Relaxed point defects in Li2CdSe2 (P42/nmc)

Each is one defect in a periodic cell, named by the atoms that it adds and removes. Nearby atoms may have rearranged, and its site needn't be the most stable one. Unless it was free, the lattice is the bulk crystal's, which may come from another functional.

One Se vacancy (Cd10Li20Se19, charge -2), relaxed in r2SCAN+rVV10:
49
Lattice="-4.2589 -8.5178 0 -8.5178 4.2589 0 -4.2589 0 -12.1679" pbc="T T T"
Cd -8.571 -4.748 -11.671
Cd -8.422 -8.036 -11.619
Se -12.7 1.926 -10.56
Se -12.938 -2.184 -10.533
Se -8.596 -1.929 -10.545
Se -8.342 2.168 -10.524
Li -10.173 -6.414 -9.802
Li -6.833 -6.409 -9.781
Li -6.387 -2.124 -9.499
Li -10.738 -2.036 -9.376
Li -10.554 2.039 -9.389
Li -12.77 -4.262 -8.984
Li -8.555 -3.915 -8.999
Li -4.215 -0.352 -8.969
Li -12.82 -0.018 -8.937
Li -8.47 0.017 -8.928
Se -14.912 -4.266 -7.739
Se -6.469 -4.262 -7.748
Se -10.63 -4.243 -7.748
Se -10.647 0.013 -7.665
Se -6.306 0.009 -7.734
Cd -10.652 -6.374 -6.136
Cd -6.4 -6.384 -6.134
Cd -10.633 -2.158 -6.095
Cd -6.37 -2.132 -6.126
Cd -10.661 2.171 -6.074
Se -8.526 -6.374 -4.491
Se -4.262 -2.153 -4.452
Se -12.787 -2.133 -4.492
Se -8.5 -2.132 -4.481
Se -8.507 2.157 -4.476
Li -8.509 -4.254 -3.15
Li -8.581 0.008 -3.212
Li -4.188 0.008 -3.197
Li -4.246 -4.285 -3.114
Li -12.78 -4.241 -3.108
Li -6.411 -6.373 -2.864
Li -10.617 -2.155 -2.856
Li -6.414 2.155 -2.854
Li -6.369 -2.146 -2.85
Li -2.125 -2.129 -2.728
Se -10.669 -4.262 -1.579
Se -6.359 -4.262 -1.6
Se -10.675 -0.049 -1.599
Se -6.378 0.004 -1.649
Se -2.082 0.045 -1.587
Cd -8.504 -4.27 -0.039
Cd -8.533 -0.095 -0.039
Cd -4.224 0.075 -0.034

One Se vacancy (Cd10Li20Se19, charge -1, atomic moments summing to 0.5 μB), relaxed in r2SCAN+rVV10:
49
Lattice="-4.2589 -8.5178 0 -8.5178 4.2589 0 -4.2589 0 -12.1679" pbc="T T T"
Cd -8.539 -4.836 -11.805
Cd -8.486 -7.912 -11.75
Se -12.901 -2.145 -10.569
Se -8.583 -2.119 -10.622
Se -12.709 2.109 -10.626
Se -8.379 2.132 -10.561
Li -10.34 -6.415 -9.588
Li -6.676 -6.409 -9.591
Li -6.385 -2.129 -9.509
Li -10.72 -2.083 -9.391
Li -10.57 2.08 -9.398
Li -12.772 -4.265 -9.004
Li -12.783 0.034 -9.007
Li -8.502 -0.04 -9.002
Li -8.535 -3.902 -8.876
Li -4.233 -0.358 -8.876
Se -10.645 -4.28 -7.752
Se -6.407 -4.265 -7.77
Se -6.363 0.007 -7.759
Se -14.9 -4.24 -7.743
Se -10.642 0.006 -7.72
Cd -6.39 -6.367 -6.111
Cd -10.64 -2.148 -6.113
Cd -6.364 -2.132 -6.122
Cd -10.644 2.149 -6.094
Cd -6.408 2.116 -6.107
Se -8.528 -6.367 -4.486
Se -12.774 -2.133 -4.49
Se -8.502 -2.146 -4.495
Se -4.248 -2.13 -4.467
Se -8.521 2.136 -4.462
Li -8.513 -4.253 -3.153
Li -8.555 -0.017 -3.208
Li -4.213 0.023 -3.198
Li -12.779 -4.251 -3.138
Li -4.241 -4.269 -3.149
Li -6.402 -6.379 -2.856
Li -10.624 -2.144 -2.854
Li -6.358 -2.152 -2.832
Li -6.418 2.166 -2.819
Li -2.123 -2.127 -2.722
Se -6.343 -4.276 -1.578
Se -10.692 -0.045 -1.568
Se -6.379 0.001 -1.634
Se -10.697 -4.234 -1.546
Se -2.057 0.047 -1.549
Cd -8.51 -4.267 -0.045
Cd -8.532 -0.002 -0.025
Cd -4.227 -0.01 -0.025

One interstitial Se atom (Cd10Li20Se21, charge -2), loosely relaxed in r2SCAN+rVV10:
51
Lattice="-4.2589 -8.5178 0 -8.5178 4.2589 0 -4.2589 0 -12.1679" pbc="T T T"
Cd -8.693 -4.147 -12.059
Cd -12.708 -0.084 -12.118
Se -15.019 -3.348 -11.393
Se -12.825 2.065 -10.571
Se -8.524 2.076 -10.587
Se -8.44 -2.023 -10.465
Se -12.386 -1.863 -10.31
Se -8.876 -5.881 -10.204
Li -6.386 -5.898 -9.636
Li -4.083 0.272 -9.437
Li -10.66 2.201 -9.384
Li -6.331 -2.081 -9.27
Li -12.934 -4.045 -9.247
Li -10.895 -6.152 -9.093
Li -10.436 -1.982 -9.041
Li -8.413 0.078 -8.949
Li -12.643 0.074 -8.829
Li -8.631 -4.123 -8.57
Se -14.941 -4.259 -7.776
Se -6.201 0.117 -7.801
Se -6.327 -4.107 -7.65
Se -10.501 0.096 -7.594
Se -10.902 -4.081 -7.504
Cd -6.326 -6.377 -6.268
Cd -10.639 -6.317 -6.123
Cd -6.318 -1.902 -6.118
Cd -10.69 2.272 -6.115
Cd -10.677 -1.964 -5.875
Se -8.433 -6.579 -4.626
Se -8.396 -2.115 -4.552
Se -8.577 1.917 -4.552
Se -12.906 -2.052 -4.496
Se -4.234 -2.183 -4.431
Li -12.747 -4.322 -3.625
Li -8.47 -4.346 -3.577
Li -4.186 -0.078 -3.195
Li -6.379 1.793 -3.209
Li -4.223 -4.298 -3.144
Li -8.668 -0.14 -3.147
Li -6.386 -6.396 -2.923
Li -6.414 -2.161 -2.932
Li -2.097 -2.144 -2.917
Se -10.625 -4.531 -2.43
Se -6.457 -4.263 -1.655
Se -2.082 -0.009 -1.669
Se -6.348 -0.073 -1.639
Li -10.838 -2.342 -1.452
Se -10.692 0.077 -1.509
Cd -8.304 3.789 -0.414
Cd -8.713 -4.5 -0.285
Cd -4.196 -0.039 0.001

One interstitial Se atom (Cd10Li20Se21, charge -1, atomic moments summing to 0.7 μB), relaxed in r2SCAN+rVV10:
51
Lattice="-4.2589 -8.5178 0 -8.5178 4.2589 0 -4.2589 0 -12.1679" pbc="T T T"
Cd -8.673 -3.993 -12.128
Se -15.524 -3.085 -11.565
Se -12.765 1.963 -10.558
Se -8.533 2.214 -10.577
Se -8.399 -1.942 -10.481
Se -12.461 -2.083 -10.442
Se -8.793 -5.751 -10.198
Li -14.865 -1.879 -9.432
Li -4.151 0.238 -9.412
Li -6.287 -2.107 -9.272
Li -10.643 2.199 -9.342
Li -10.453 -2.025 -9.154
Li -10.83 -6.235 -9.131
Li -12.781 -4.135 -8.997
Li -8.43 0.11 -8.959
Li -12.632 -0.03 -8.941
Li -8.469 -4.017 -8.534
Se -14.935 -4.191 -7.808
Se -6.213 0.095 -7.825
Se -10.533 0.064 -7.661
Se -6.202 -4.164 -7.631
Se -10.75 -4.103 -7.526
Cd -6.28 -6.385 -6.153
Cd -10.678 2.256 -6.17
Cd -10.578 -6.351 -6.136
Cd -6.322 -1.945 -6.126
Cd -10.654 -1.956 -5.906
Se -8.419 -6.538 -4.585
Se -8.537 1.964 -4.593
Se -4.218 -2.159 -4.483
Se -8.404 -2.134 -4.545
Se -12.806 -2.083 -4.385
Li -12.662 -4.354 -3.531
Li -8.472 -4.331 -3.472
Li -4.269 -4.232 -3.158
Li -8.663 -0.114 -3.198
Li -4.193 -0.084 -3.212
Li -6.358 1.768 -3.205
Li -2.108 -2.133 -2.978
Li -6.378 -6.374 -2.863
Li -6.409 -2.167 -2.934
Se -10.552 -4.646 -2.163
Li -11.184 -2.299 -1.817
Se -2.127 -0.02 -1.692
Se -6.48 -4.241 -1.61
Se -6.359 -0.097 -1.633
Se -10.687 0.099 -1.558
Cd -8.441 3.557 -0.448
Cd -8.753 -4.192 -0.062
Cd -8.493 -0.157 -0.005
Cd -4.231 0.089 -0.004

Se in place of one Li atom (Cd10Li19Se21, charge +1), loosely relaxed in r2SCAN+rVV10:
50
Lattice="-4.2589 -8.5178 0 -8.5178 4.2589 0 -4.2589 0 -12.1679" pbc="T T T"
Cd -12.777 4.11 -12.162
Se -8.555 -6.332 -10.777
Se -12.758 -2.187 -10.59
Se -12.758 1.981 -10.64
Se -8.582 2.119 -10.559
Se -8.452 -2.101 -10.518
Li -14.919 -1.972 -9.503
Li -10.681 -6.213 -9.449
Li -10.628 -2.149 -9.365
Li -6.276 -2.084 -9.317
Li -10.723 2.141 -9.302
Li -12.856 -4.249 -9.071
Li -8.469 0.035 -9.065
Li -8.539 -4.257 -8.952
Li -12.712 -0.043 -9.025
Se -4.264 0.635 -8.431
Se -10.736 -4.264 -7.764
Se -6.354 -4.3 -7.786
Se -10.563 -0.043 -7.756
Se -14.837 -4.313 -7.456
Se -6.471 -0.019 -7.452
Cd -10.661 -2.145 -6.119
Cd -6.367 -6.251 -6.009
Cd -10.655 -6.2 -5.993
Cd -6.38 -2.366 -6.013
Cd -10.645 1.863 -5.985
Se -8.506 -6.386 -4.463
Se -12.748 -2.153 -4.47
Se -8.534 -2.165 -4.508
Se -4.259 -2.179 -4.463
Se -8.528 2.135 -4.437
Li -8.486 -0.028 -3.255
Li -12.799 -4.263 -3.179
Li -8.531 -4.266 -3.199
Li -4.23 -4.303 -3.209
Li -4.248 -0.025 -3.245
Li -10.656 -2.172 -2.879
Li -6.392 -2.17 -2.887
Li -6.378 -6.403 -2.836
Li -2.116 -2.139 -2.818
Li -6.379 2.102 -2.823
Se -6.366 -0.06 -1.67
Se -10.629 -0.047 -1.668
Se -10.652 -4.283 -1.623
Se -6.373 -4.271 -1.625
Se -2.143 -0.011 -1.609
Cd -4.212 -4.058 -0.097
Cd -8.496 -0.064 -0.068
Cd -8.516 -4.297 -0.05
Cd -4.285 -0.011 -0.03

Se in place of one Li atom (Cd10Li19Se21, charge +3), loosely relaxed in r2SCAN+rVV10:
50
Lattice="-4.2589 -8.5178 0 -8.5178 4.2589 0 -4.2589 0 -12.1679" pbc="T T T"
Se -8.554 -6.423 -10.559
Se -12.748 2.006 -10.64
Se -8.528 2.13 -10.571
Se -12.794 -2.17 -10.526
Se -8.496 -2.103 -10.51
Li -6.353 -2.273 -9.381
Li -10.65 -2.126 -9.351
Li -14.903 -1.977 -9.352
Li -10.622 1.944 -9.367
Li -10.715 -6.188 -9.336
Li -12.915 -4.287 -9.071
Li -8.374 0.034 -9.079
Li -8.589 -4.158 -8.875
Li -12.691 -0.104 -8.894
Se -4.265 0.035 -8.909
Se -10.801 -4.217 -7.761
Se -6.379 -4.248 -7.764
Se -10.477 -0.03 -7.766
Se -15.042 -4.225 -7.541
Se -6.262 0.058 -7.545
Cd -10.644 -2.118 -6.103
Cd -6.352 -2.337 -5.967
Cd -10.68 1.834 -5.972
Cd -6.425 -6.133 -5.949
Cd -10.605 -6.048 -5.947
Se -12.775 -2.143 -4.527
Se -8.512 -2.128 -4.514
Se -8.518 2.132 -4.51
Se -8.52 -6.38 -4.416
Se -4.248 -2.148 -4.445
Li -12.807 -4.257 -3.264
Li -8.446 0 -3.275
Li -4.266 -4.299 -3.235
Li -8.519 -4.234 -3.201
Li -4.248 -0.017 -3.219
Li -10.672 -2.129 -2.911
Li -6.353 -6.399 -2.813
Li -6.393 -2.143 -2.806
Li -2.096 -2.139 -2.828
Li -6.401 2.144 -2.796
Se -6.366 -4.282 -1.58
Se -10.637 -4.219 -1.636
Se -10.634 -0.033 -1.628
Se -6.379 0.001 -1.614
Se -2.142 -0.015 -1.618
Cd -4.222 -3.962 -0.131
Cd -8.503 -0.232 -0.102
Cd -8.511 4.146 -0.137
Cd -8.526 -4.271 -0.032
Cd -4.26 0.009 -0.028

Se in place of one Li atom (Cd10Li19Se21, charge -1), loosely relaxed in r2SCAN+rVV10:
50
Lattice="-4.2589 -8.5178 0 -8.5178 4.2589 0 -4.2589 0 -12.1679" pbc="T T T"
Cd -8.53 0.068 -12.158
Cd -4.265 -0.022 -12.058
Se -8.38 -6.222 -10.792
Se -12.657 1.921 -10.806
Se -12.777 -2.176 -10.553
Se -8.529 -2.104 -10.621
Se -8.535 2.158 -10.527
Li -10.49 -6.38 -9.571
Li -6.275 -2.227 -9.612
Li -14.971 -2.337 -9.345
Li -10.622 -2.076 -9.344
Li -10.74 2.279 -9.326
Li -8.435 -4.265 -9.091
Li -12.752 -0.004 -9.047
Li -12.685 -4.291 -8.912
Li -8.295 0.003 -8.945
Se -5.646 -0.072 -8.662
Se -6.348 -4.272 -7.77
Se -10.514 -4.211 -7.763
Se -10.636 0.023 -7.786
Se -14.79 -4.271 -7.689
Se -7.036 0.069 -6.762
Cd -6.359 -6.415 -6.14
Cd -10.62 -2.05 -6.138
Cd -10.57 2.126 -6.129
Cd -6.373 -2.376 -5.991
Cd -10.6 -6.04 -5.918
Se -4.19 -2.164 -4.492
Se -12.748 -2.147 -4.495
Se -8.437 -6.356 -4.441
Se -8.578 -2.223 -4.411
Se -8.546 2.234 -4.359
Li -4.19 -4.285 -3.264
Li -8.497 -0.002 -3.308
Li -4.235 -0.012 -3.269
Li -8.53 -4.286 -3.119
Li -12.783 -4.198 -3.098
Li -6.355 -6.357 -2.882
Li -10.641 -2.177 -2.874
Li -6.361 -2.145 -2.949
Li -2.103 -2.071 -2.835
Li -6.396 2.128 -2.826
Se -6.381 -4.227 -1.667
Se -6.321 -0.05 -1.711
Se -10.592 0.001 -1.744
Se -10.641 -4.273 -1.578
Se -2.13 0.056 -1.581
Cd -4.189 -4.147 -0.146
Cd -8.474 -0.175 -0.136
Cd -8.481 -4.28 0

Se in place of one Li atom (Cd10Li19Se21, charge +2, atomic moments summing to 0.7 μB), loosely relaxed in r2SCAN+rVV10:
50
Lattice="-4.2589 -8.5178 0 -8.5178 4.2589 0 -4.2589 0 -12.1679" pbc="T T T"
Se -8.564 -6.292 -10.73
Se -12.745 1.974 -10.692
Se -12.786 -2.181 -10.559
Se -8.555 2.135 -10.552
Se -8.466 -2.081 -10.529
Li -6.435 -6.2 -9.493
Li -10.665 -6.168 -9.44
Li -6.296 -2.199 -9.395
Li -10.637 -2.123 -9.382
Li -10.686 2.012 -9.363
Li -12.916 -4.256 -9.06
Li -8.391 0.039 -9.072
Li -8.572 -4.168 -8.952
Li -12.699 -0.061 -8.985
Se -4.259 0.181 -8.603
Se -6.373 -4.267 -7.798
Se -10.776 -4.228 -7.777
Se -10.505 -0.034 -7.774
Se -14.98 -4.273 -7.401
Se -6.324 0.029 -7.415
Cd -10.655 -2.125 -6.118
Cd -6.398 -6.133 -5.961
Cd -6.366 -2.383 -5.976
Cd -10.662 1.808 -5.954
Cd -10.624 -6.063 -5.948
Se -12.763 -2.167 -4.505
Se -8.529 -2.157 -4.514
Se -8.516 2.126 -4.469
Se -8.513 -6.383 -4.431
Se -4.255 -2.181 -4.445
Li -8.469 -0.026 -3.261
Li -12.804 -4.271 -3.199
Li -8.526 -4.254 -3.182
Li -4.244 -4.32 -3.215
Li -4.244 -0.03 -3.225
Li -10.663 -2.166 -2.892
Li -6.365 -6.404 -2.813
Li -6.39 -2.163 -2.85
Li -2.111 -2.137 -2.806
Li -6.39 2.115 -2.793
Se -10.631 -0.047 -1.675
Se -6.367 -0.043 -1.653
Se -10.65 -4.259 -1.621
Se -6.374 -4.271 -1.614
Se -2.138 -0.011 -1.604
Cd -4.21 -4.048 -0.108
Cd -8.51 -0.144 -0.098
Cd -8.513 -4.28 -0.044
Cd -4.277 0.021 -0.034
Cd -8.515 4.177 -0.022

Li in place of one Se atom (Cd10Li21Se19, charge +3), loosely relaxed in r2SCAN+rVV10:
50
Lattice="-4.2589 -8.5178 0 -8.5178 4.2589 0 -4.2589 0 -12.1679" pbc="T T T"
Cd -12.773 -0.102 -12.128
Cd -8.661 -0.007 -12.11
Se -8.228 2.169 -10.615
Se -12.937 -2.143 -10.499
Se -12.65 2.036 -10.453
Se -8.567 -2.085 -10.433
Li -6.344 -2.148 -9.358
Li -10.767 -2.099 -9.293
Li -10.428 2.112 -9.337
Li -6.409 -6.395 -9.084
Li -12.727 -4.219 -8.969
Li -10.669 -6.377 -8.934
Li -12.744 -0.046 -8.887
Li -8.45 0.01 -8.911
Li -8.527 -3.744 -8.46
Li -4.196 -0.561 -8.483
Se -14.805 -4.27 -7.701
Se -6.345 -4.26 -7.682
Se -10.588 0.023 -7.733
Se -6.363 0.001 -7.661
Se -10.682 -4.264 -7.638
Cd -6.376 -6.407 -6.076
Cd -10.609 -2.059 -6.086
Cd -10.608 2.101 -6.07
Cd -6.391 -2.138 -6.024
Cd -6.364 2.126 -5.994
Se -12.745 -2.102 -4.513
Se -4.238 -2.113 -4.463
Se -8.474 -6.433 -4.447
Se -8.521 -2.133 -4.444
Se -8.502 2.133 -4.439
Li -12.692 -4.218 -3.358
Li -8.56 -4.287 -3.304
Li -4.188 -4.26 -3.334
Li -8.501 0.009 -3.257
Li -4.3 -0.023 -3.215
Li -6.316 -6.395 -3.054
Li -2.102 -2.07 -2.958
Li -6.419 -2.162 -2.907
Li -10.685 -2.081 -2.882
Li -6.339 2.101 -2.873
Se -10.649 -4.24 -1.651
Se -6.38 -4.318 -1.57
Se -6.409 -0.04 -1.587
Se -10.6 0.072 -1.619
Se -2.146 0.05 -1.537
Cd -4.2 -3.486 -0.364
Cd -8.477 3.439 -0.368
Li -6.41 -6.379 -0.173
Cd -8.611 -4.133 -0.008

Li in place of one Se atom (Cd10Li21Se19, charge -1), relaxed in r2SCAN+rVV10:
50
Lattice="-4.2589 -8.5178 0 -8.5178 4.2589 0 -4.2589 0 -12.1679" pbc="T T T"
Cd -8.337 -4.67 -11.619
Cd -8.147 -8.074 -11.497
Se -8.246 2.164 -10.6
Se -12.933 -2.147 -10.517
Se -8.573 -1.962 -10.525
Se -12.656 1.939 -10.543
Li -6.763 -6.39 -9.62
Li -6.353 -2.139 -9.484
Li -10.255 -6.411 -9.366
Li -10.73 -2.03 -9.366
Li -10.493 2.043 -9.392
Li -12.755 -4.237 -9.003
Li -8.547 -3.896 -8.913
Li -4.192 -0.385 -8.881
Li -12.781 0.016 -8.903
Li -8.441 -0.018 -8.919
Se -14.867 -4.29 -7.726
Se -10.64 -4.259 -7.738
Se -6.44 -4.256 -7.74
Se -10.605 0.011 -7.671
Se -6.303 0.013 -7.704
Cd -6.384 -6.395 -6.148
Cd -10.62 -2.143 -6.087
Cd -6.368 -2.145 -6.088
Cd -10.658 2.148 -6.054
Cd -6.446 2.145 -6.094
Se -8.54 -6.378 -4.526
Se -12.777 -2.125 -4.496
Se -8.503 -2.145 -4.465
Se -4.26 -2.159 -4.427
Se -8.529 2.164 -4.432
Li -8.537 -4.281 -3.171
Li -8.58 0.001 -3.22
Li -4.227 0.023 -3.22
Li -4.227 -4.292 -3.103
Li -12.782 -4.219 -3.1
Li -6.437 -6.372 -3.04
Li -6.417 2.136 -2.855
Li -6.377 -2.188 -2.847
Li -10.61 -2.143 -2.843
Li -2.131 -2.097 -2.72
Se -6.404 -0.028 -1.666
Se -10.678 -4.272 -1.593
Se -6.39 -4.327 -1.6
Se -10.665 -0.022 -1.584
Se -2.132 0.109 -1.592
Li -6.269 -6.371 -0.13
Cd -8.566 -4.159 -0.045
Cd -8.522 -0.057 -0.026
Cd -4.316 -0.024 -0.049

Li in place of one Se atom (Cd10Li21Se19, charge +2, atomic moments summing to 0.4 μB), relaxed in r2SCAN+rVV10:
50
Lattice="-4.2589 -8.5178 0 -8.5178 4.2589 0 -4.2589 0 -12.1679" pbc="T T T"
Cd -12.767 -0.099 -12.153
Cd -8.4 -4.347 -11.977
Se -8.255 2.139 -10.627
Se -12.928 -2.14 -10.506
Se -8.562 -2.094 -10.515
Se -12.664 2.05 -10.46
Li -6.379 -2.123 -9.383
Li -10.434 2.11 -9.351
Li -10.736 -2.083 -9.322
Li -6.529 -6.371 -9.237
Li -10.546 -6.347 -9.075
Li -12.718 -4.233 -8.99
Li -12.771 -0.06 -8.886
Li -8.466 -0.022 -8.933
Li -8.549 -3.855 -8.695
Li -4.199 -0.571 -8.473
Se -14.804 -4.243 -7.717
Se -10.669 -4.241 -7.658
Se -6.394 -4.236 -7.716
Se -10.608 0.039 -7.728
Se -6.371 0.023 -7.68
Cd -6.351 -6.366 -6.103
Cd -10.602 -2.058 -6.08
Cd -10.628 2.129 -6.071
Cd -10.658 -6.368 -6.033
Cd -6.404 -2.127 -6.038
Se -8.486 -6.397 -4.497
Se -4.248 -2.118 -4.466
Se -12.747 -2.024 -4.501
Se -8.513 -2.116 -4.434
Se -8.522 2.145 -4.438
Li -12.71 -4.177 -3.374
Li -8.501 -4.275 -3.272
Li -4.309 0.009 -3.262
Li -4.219 -4.214 -3.165
Li -8.529 0.02 -3.212
Li -6.351 -6.336 -3.038
Li -2.145 -2.065 -2.888
Li -10.661 -2.031 -2.854
Li -6.35 2.153 -2.906
Li -6.383 -2.134 -2.839
Se -10.643 -4.207 -1.66
Se -6.407 0.034 -1.616
Se -10.635 0.095 -1.557
Se -2.112 0.098 -1.572
Se -6.356 -4.294 -1.546
Cd -8.463 3.591 -0.303
Li -6.329 -6.364 -0.11
Cd -8.575 -4.158 -0.021
Cd -4.351 -0.077 -0.01

Cd in place of one Se atom (Cd11Li20Se19, charge +4), loosely relaxed in r2SCAN+rVV10:
50
Lattice="-4.2589 -8.5178 0 -8.5178 4.2589 0 -4.2589 0 -12.1679" pbc="T T T"
Cd -12.766 -4.263 -12.092
Cd -12.749 -0.201 -12.055
Cd -8.511 0.166 -12.043
Se -12.985 -2.217 -10.47
Se -8.327 2.208 -10.459
Se -12.717 1.927 -10.359
Se -8.604 -1.958 -10.349
Li -10.818 -2.107 -9.26
Li -6.398 -2.111 -9.298
Li -10.501 2.091 -9.273
Li -10.58 -6.342 -9.054
Li -6.446 -6.405 -9.041
Li -12.776 -4.254 -8.874
Li -12.8 -0.135 -8.826
Li -8.517 0.111 -8.808
Li -4.205 -0.548 -8.475
Li -8.55 -3.714 -8.42
Se -6.369 0.028 -7.675
Se -10.706 -4.262 -7.587
Se -6.379 -4.264 -7.606
Se -14.847 -4.244 -7.602
Se -10.668 0.008 -7.64
Cd -10.55 -2.082 -6.069
Cd -6.519 -6.382 -6.026
Cd -6.316 -2.086 -6.043
Cd -10.625 2.104 -6.035
Cd -6.439 2.102 -6.009
Se -8.59 -6.385 -4.385
Se -12.775 -2.118 -4.418
Se -8.441 -2.132 -4.435
Se -4.227 -1.983 -4.411
Se -8.533 1.989 -4.388
Li -12.751 -4.34 -3.489
Li -4.244 -4.161 -3.479
Li -8.507 -4.248 -3.254
Li -6.537 -6.425 -3.068
Li -10.489 -2.076 -3.103
Li -8.392 -0.061 -3.143
Li -4.341 0.047 -3.124
Li -6.346 -2.137 -2.855
Li -2.116 -2.12 -2.904
Li -6.411 2.142 -2.827
Cd -4.247 -6.383 -1.485
Se -6.311 -4.383 -1.546
Se -10.708 -4.114 -1.549
Se -10.751 -0.08 -1.499
Se -6.374 -0.004 -1.478
Se -2.002 0.088 -1.485
Cd -4.303 -3.269 -0.279
Cd -8.436 3.267 -0.279

Cd in place of one Se atom (Cd11Li20Se19, charge -2), loosely relaxed in r2SCAN+rVV10:
50
Lattice="-4.2589 -8.5178 0 -8.5178 4.2589 0 -4.2589 0 -12.1679" pbc="T T T"
Cd -16.961 -4.25 -12.137
Cd -8.547 -4.233 -12.092
Cd -8.531 -6.392 -10.603
Se -12.947 -2.179 -10.516
Se -8.553 -1.921 -10.52
Se -12.729 1.92 -10.541
Se -8.365 2.191 -10.513
Li -10.71 -2.087 -9.362
Li -6.375 -2.13 -9.378
Li -10.587 2.093 -9.364
Li -4.226 -0.083 -9.055
Li -6.445 -6.38 -9.022
Li -10.617 -6.296 -9.032
Li -12.786 -4.242 -8.959
Li -8.534 -4.188 -8.981
Li -12.801 -0.011 -8.945
Li -8.463 0.027 -8.924
Se -14.912 -4.311 -7.693
Se -10.674 -4.144 -7.661
Se -10.64 0.009 -7.718
Se -6.31 0.004 -7.701
Se -6.392 -4.242 -7.648
Cd -6.355 -6.422 -6.074
Cd -10.597 -6.344 -6.112
Cd -6.422 -2.088 -6.094
Cd -10.654 2.114 -6.076
Cd -10.683 -2.049 -6.037
Se -8.488 -6.443 -4.516
Se -4.282 -2.208 -4.492
Se -8.536 -2.094 -4.482
Se -8.476 2.152 -4.512
Se -12.79 -2.129 -4.412
Li -8.507 -4.276 -3.31
Li -4.23 -0.066 -3.266
Li -8.52 0.038 -3.233
Li -12.759 -4.272 -3.142
Li -4.275 -4.279 -3.101
Li -6.344 2.055 -2.955
Li -6.418 -2.096 -2.916
Li -2.134 -2.137 -2.939
Li -6.418 -6.373 -2.822
Li -10.614 -2.149 -2.808
Se -10.544 -4.37 -1.775
Se -6.474 -4.188 -1.707
Se -10.578 0.035 -1.705
Se -2.192 -0.039 -1.738
Se -6.361 -0.01 -1.628
Cd -8.542 -4.255 -0.049
Cd -8.53 -0.099 -0.039
Cd -4.191 0.089 -0.026

Cd in place of one Se atom (Cd11Li20Se19, charge -1, atomic moments summing to 0.4 μB), loosely relaxed in r2SCAN+rVV10:
50
Lattice="-4.2589 -8.5178 0 -8.5178 4.2589 0 -4.2589 0 -12.1679" pbc="T T T"
Cd -8.542 -4.088 -12.064
Cd -12.722 4.093 -12.088
Cd -8.526 -6.392 -10.821
Se -12.937 -2.183 -10.517
Se -8.554 -1.866 -10.497
Se -12.733 1.875 -10.516
Se -8.36 2.19 -10.514
Li -10.718 -2.064 -9.351
Li -6.38 -2.12 -9.358
Li -10.576 2.078 -9.355
Li -6.45 -6.396 -9.08
Li -10.596 -6.329 -9.078
Li -8.544 -4.125 -9.07
Li -4.222 -0.123 -9.092
Li -12.774 -4.249 -8.949
Li -12.818 -0.043 -8.894
Li -8.464 0.059 -8.882
Se -14.918 -4.289 -7.709
Se -6.457 -4.252 -7.679
Se -10.636 -4.187 -7.692
Se -10.645 0.012 -7.689
Se -6.291 0.01 -7.695
Cd -6.381 -6.409 -6.073
Cd -10.597 -6.347 -6.093
Cd -10.656 -2.085 -6.054
Cd -6.41 -2.11 -6.092
Cd -10.663 2.132 -6.081
Se -8.494 -6.422 -4.476
Se -4.276 -2.185 -4.487
Se -8.526 -2.102 -4.473
Se -8.49 2.149 -4.515
Se -12.785 -2.132 -4.45
Li -8.507 -4.263 -3.261
Li -12.761 -4.266 -3.179
Li -4.22 -0.051 -3.24
Li -8.534 0.036 -3.23
Li -4.267 -4.28 -3.141
Li -6.408 -2.1 -2.91
Li -2.128 -2.141 -2.927
Li -6.365 2.08 -2.932
Li -6.388 -6.379 -2.815
Li -10.635 -2.146 -2.815
Se -10.592 -4.348 -1.703
Se -6.433 -4.193 -1.676
Se -10.614 0.03 -1.675
Se -2.141 -0.045 -1.689
Se -6.369 -0.004 -1.627
Cd -8.522 -4.257 -0.038
Cd -8.532 -0.134 -0.049
Cd -4.203 0.128 -0.041
